Relaxed point defects in LaMgB3O7 (Cmme)

Each is one defect in a periodic cell, named by the atoms that it adds and removes. Nearby atoms may have rearranged, and its site needn't be the most stable one. Unless it was free, the lattice is the bulk crystal's, which may come from another functional.

One O vacancy (B30La10Mg10O69), relaxed in r2SCAN:
119
Lattice="8.0549 0 -4.594 -4.0274 -5.9293 -9.188 -8.0549 0 -18.376" pbc="T T T"
B -6.041 -5.918 -29.866
O -4.025 -4.264 -28.677
Mg -4.025 -5.928 -27.576
O -8.048 -4.297 -26.477
O -10.896 -4.994 -26.126
O -5.215 -5.048 -26.121
O -2.836 -5.041 -26.123
O -4.032 -2.974 -26.083
B -4.028 -4.339 -25.463
B -10.067 -5.922 -25.273
B -8.044 -4.338 -25.083
O -9.242 -5.038 -24.427
O -6.862 -5.05 -24.425
O -1.185 -5.044 -24.428
O -4.026 -4.298 -24.066
La -6.036 -2.974 -22.971
La -2.012 -2.974 -22.987
O -8.05 -4.298 -21.887
O 0.002 -4.307 -21.892
O 0.001 -1.642 -21.892
O -2.829 -5.063 -21.531
O -5.211 -5.038 -21.523
O -4.003 -2.975 -21.488
O -5.211 -0.911 -21.522
O -2.829 -0.886 -21.53
B -4.016 -4.343 -20.869
B -4.016 -1.607 -20.869
B -8.053 -4.339 -20.491
B 0 -4.348 -20.497
B -8.053 -1.61 -20.492
B 0 -1.6 -20.497
O -8.053 -2.974 -19.872
O -0.002 -2.974 -19.878
O -1.182 -5.064 -19.842
O 1.186 -5.061 -19.842
O -6.864 -5.042 -19.83
O -6.864 -0.907 -19.83
O -1.183 -0.885 -19.841
O 1.185 -0.888 -19.843
O -4.013 -4.298 -19.473
O -4.013 -1.651 -19.473
La -6.041 -2.975 -18.388
La -2.011 -2.974 -18.378
Mg -4.023 -0.007 -18.382
O 0.007 -4.299 -17.295
O 0.007 -1.65 -17.295
O -5.223 -5.06 -16.937
O -2.84 -5.037 -16.93
O -4.045 -2.974 -16.896
O -5.223 -0.889 -16.938
O -2.84 -0.912 -16.93
B -4.034 -4.341 -16.274
B -4.034 -1.608 -16.274
B -2.01 -0.016 -16.085
B 2.015 -0.01 -16.085
B 0.014 -4.336 -15.895
B 0.014 -1.613 -15.895
O 0.025 -2.974 -15.273
O -1.186 -5.036 -15.24
O 1.192 -5.05 -15.238
O -1.186 -0.913 -15.24
O 1.192 -0.9 -15.238
O -4.037 -4.298 -14.879
O -4.037 -1.651 -14.879
La -6.04 -2.975 -13.782
La -1.998 -2.974 -13.781
Mg -4.025 -0.011 -13.785
Mg 0 -0.015 -13.789
La 2.049 -2.974 -13.733
O -0.01 -4.294 -12.692
O -0.01 -1.655 -12.692
O -5.213 -5.041 -12.334
O -2.835 -5.044 -12.332
O 2.843 -4.991 -12.344
O -4.021 -2.974 -12.299
O 2.843 -0.958 -12.344
O -5.213 -0.908 -12.334
O -2.835 -0.904 -12.332
B -4.023 -4.335 -11.676
B 4.029 -4.283 -11.695
B 4.029 -1.667 -11.696
B -4.023 -1.614 -11.676
B -2.01 -0.007 -11.487
B 2.014 -0.031 -11.491
B -0.017 -4.334 -11.294
B -0.017 -1.615 -11.295
O -0.027 -2.975 -10.671
O -1.189 -5.052 -10.638
O 1.19 -5.033 -10.644
O -1.189 -0.897 -10.638
O 1.19 -0.917 -10.644
O -4.026 -4.288 -10.276
O -4.024 -1.66 -10.276
O 4.03 -1.685 -10.301
Mg -4.025 -5.929 -9.195
La 2.013 -2.974 -9.207
Mg -4.025 -0.02 -9.195
Mg 0.004 -0.013 -9.194
Mg 4.03 -0.021 -9.201
La -2.046 -2.974 -9.133
O 0.007 -1.652 -8.101
O -2.84 -0.955 -7.75
O 2.84 -0.901 -7.745
O 5.219 -0.908 -7.747
B 4.027 -1.61 -7.087
B -2.012 -0.027 -6.897
B 2.017 -0.004 -6.897
B 6.043 -0.01 -6.897
B 0.011 -1.611 -6.707
O 0.013 -2.974 -6.085
O -1.187 -0.911 -6.05
O 6.869 -0.905 -6.052
O 1.193 -0.899 -6.049
O 4.029 -1.651 -5.69
La -2.021 -2.974 -4.615
Mg 0.002 -0.008 -4.597
Mg 4.028 -0.005 -4.601
O 0.005 -1.651 -3.511
B 2.018 -0.012 -2.298
